Relaxed surfaces of TaHfSe4 (P21/m)

Miller indices refer to the conventional cell with roughly a = 12.6 Å, b = 3.6 Å, c = 6.2 Å, beta = 90.3°. A slab's termination, or an adsorbate's site, needn't be the most stable one. Unless it was free, the lattice is the bulk crystal's, which may come from another functional.

A (001) slab (4 Hf, 16 Se and 4 Ta atoms), relaxed in r2SCAN+rVV10:
24
Lattice="3.609 0 0 0 12.5308 0 0 0 24.5517" pbc="T T F"
Se 0.902 0.495 7.512
Se 2.707 3.512 7.543
Se 0.902 6.779 7.563
Se 2.707 10.015 7.597
Hf 0.902 4.608 9.134
Ta 2.707 1.408 9.154
Hf 2.707 7.872 9.164
Ta 0.902 11.072 9.176
Se 0.902 2.477 10.719
Se 2.707 5.701 10.733
Se 0.902 8.958 10.762
Se 2.707 11.987 10.812
Se 0.902 0.478 13.74
Se 2.707 3.507 13.79
Se 0.902 6.763 13.819
Se 2.707 9.988 13.832
Ta 2.707 1.393 15.376
Hf 0.902 4.593 15.388
Hf 2.707 7.857 15.418
Ta 0.902 11.056 15.397
Se 0.902 2.45 16.955
Se 2.707 5.685 16.989
Se 0.902 8.953 17.009
Se 2.707 11.97 17.039
